Relaxed surfaces of Hf4IrOs3 (Im-3m)

Miller indices refer to the conventional cell with roughly a = 6.5 Å. A slab's termination, or an adsorbate's site, needn't be the most stable one. Unless it was free, the lattice is the bulk crystal's, which may come from another functional.

A (110) slab (12 Hf, 3 Ir and 9 Os atoms), relaxed in r2SCAN with the first 8 atoms held:
24
Lattice="5.6263 0 0 -1.8754 5.3045 0 0 0 26.4847" pbc="T T F"
Ir 0 0 12.094
Hf 2.813 0 12.094
Hf -0.938 2.652 12.094
Os 1.875 2.652 12.094
Hf 0.938 1.326 14.391
Os 3.751 1.326 14.391
Os 0 3.978 14.391
Hf 2.813 3.978 14.391
Hf 2.813 0 7.435
Hf -0.938 2.652 7.435
Os 0 0 7.663
Ir 1.875 2.652 7.667
Hf 0.938 1.327 9.749
Hf 2.813 3.978 9.749
Os 3.75 1.327 9.812
Os 0.001 3.978 9.812
Os 0 0 16.663
Hf 2.813 0 16.737
Hf -0.938 2.652 16.737
Ir 1.875 2.652 16.669
Os 3.783 1.304 18.824
Os -0.032 4.001 18.824
Hf 0.925 1.308 19.064
Hf 2.826 3.996 19.064

A (211) slab (16 Hf, 4 Ir and 12 Os atoms, net moment 2.2 μB), relaxed in r2SCAN with the first 16 atoms held:
32
Lattice="5.6263 0 0 0 9.1878 0 0 0 24.283" pbc="T T F"
Os 1.875 0 10.152
Hf 4.689 0 10.152
Ir 1.875 4.594 10.152
Hf 4.689 4.594 10.152
Os 0 2.297 11.478
Hf 2.813 2.297 11.478
Os 0 6.891 11.478
Hf 2.813 6.891 11.478
Hf 0.938 0 12.805
Ir 3.751 0 12.805
Hf 0.938 4.594 12.805
Os 3.751 4.594 12.805
Os 1.875 2.297 14.131
Hf 4.689 2.297 14.131
Os 1.875 6.891 14.131
Hf 4.689 6.891 14.131
Hf 2.789 0 7.589
Hf 2.764 4.594 7.564
Os 0.019 4.594 7.743
Ir 0.041 0 7.768
Hf 0.862 2.3 8.724
Hf 0.862 6.887 8.724
Os 3.608 2.296 8.88
Os 3.608 6.892 8.88
Os 0.147 0 15.414
Ir 0.187 4.594 15.393
Hf 2.921 4.594 15.546
Hf 2.884 0 15.566
Os 3.71 2.284 16.533
Os 3.71 6.904 16.533
Hf 1.014 2.272 16.69
Hf 1.014 6.916 16.69

A (321) slab (24 Hf, 6 Ir and 18 Os atoms, net moment 0.4 μB), relaxed in r2SCAN with the first 16 atoms held:
48
Lattice="5.6263 0 0 -1.8754 14.0345 0 0 0 24.5498" pbc="T T F"
Hf 0.938 3.509 10.973
Os 3.751 3.509 10.973
Os 0 10.526 10.973
Hf 2.813 10.526 10.973
Os 1.875 1.002 11.841
Hf 4.689 1.002 11.841
Hf 0.938 8.02 11.841
Ir 3.751 8.02 11.841
Os 1.875 5.514 12.709
Hf 4.689 5.514 12.709
Hf 0.938 12.531 12.709
Os 3.751 12.531 12.709
Ir 0 3.007 13.577
Hf 2.813 3.007 13.577
Hf -0.938 10.025 13.577
Os 1.875 10.025 13.577
Hf 0.881 6.516 7.627
Hf 2.8 13.512 7.603
Os 3.891 6.383 7.766
Os 0.125 13.393 7.758
Hf 4.676 3.941 8.338
Hf 0.924 10.948 8.317
Os 3.703 11.086 8.548
Ir 1.807 4.079 8.555
Hf 2.722 1.529 9.105
Hf -1.012 8.561 9.086
Os -0.111 1.456 9.3
Os 1.764 8.488 9.289
Os -0.017 6.023 10.141
Hf 2.818 6.014 10.099
Hf -0.929 13.024 10.108
Ir 1.859 13.039 10.14
Hf 0.934 0.507 14.448
Os 3.769 0.504 14.406
Os 0.011 7.512 14.411
Hf 2.816 7.522 14.44
Ir 0.142 12.066 15.239
Os 3.854 5.054 15.25
Hf 1.02 4.98 15.444
Hf 2.928 12.01 15.437
Os 1.953 2.423 16.017
Os 3.826 9.441 16.017
Hf 0.945 9.593 16.207
Hf 4.676 2.576 16.251
Os 5.475 0.16 16.802
Ir 1.756 7.152 16.771
Hf 2.866 0.05 16.93
Hf -0.937 7.03 16.937

A (111) slab (24 Hf, 6 Ir and 18 Os atoms, net moment 0.9 μB), relaxed in r2SCAN with the first 20 atoms held:
48
Lattice="9.1878 0 0 4.5939 7.9568 0 0 0 26.2526" pbc="T T F"
Hf 0 0 11.251
Hf 4.594 0 11.251
Hf 2.297 3.978 11.251
Hf 6.891 3.978 11.251
Os 2.297 1.326 12.189
Os 6.891 1.326 12.189
Os 4.594 5.305 12.189
Ir 9.188 5.305 12.189
Hf 4.594 2.652 13.126
Hf 9.188 2.652 13.126
Hf 6.891 6.631 13.126
Hf 11.485 6.631 13.126
Ir 0 0 14.064
Os 4.594 0 14.064
Os 2.297 3.978 14.064
Os 6.891 3.978 14.064
Hf 2.297 1.326 15.002
Hf 6.891 1.326 15.002
Hf 4.594 5.305 15.002
Hf 9.188 5.305 15.002
Hf 9.262 2.653 7.677
Hf 11.521 6.566 7.677
Ir 9.073 0.066 8.634
Os 7.128 3.858 8.643
Os 11.406 4.024 8.63
Os 9.411 7.812 8.643
Hf 2.328 1.285 9.326
Hf 6.843 1.354 9.34
Hf 4.645 5.298 9.326
Hf 9.154 5.324 9.319
Os 9.225 2.636 10.371
Ir 4.548 2.679 10.402
Os 11.517 6.607 10.371
Os 6.853 6.653 10.38
Os 9.225 2.642 15.869
Ir 4.545 2.68 15.887
Os 11.512 6.604 15.869
Os 6.847 6.656 15.883
Hf 6.931 3.953 16.902
Hf 9.23 7.934 16.902
Hf 9.131 0.033 17.017
Hf 11.418 4.017 16.981
Os 2.396 1.25 17.629
Os 6.699 1.437 17.589
Os 4.709 5.257 17.629
Ir 8.999 5.413 17.561
Hf 4.558 2.673 18.581
Hf 6.823 6.67 18.579
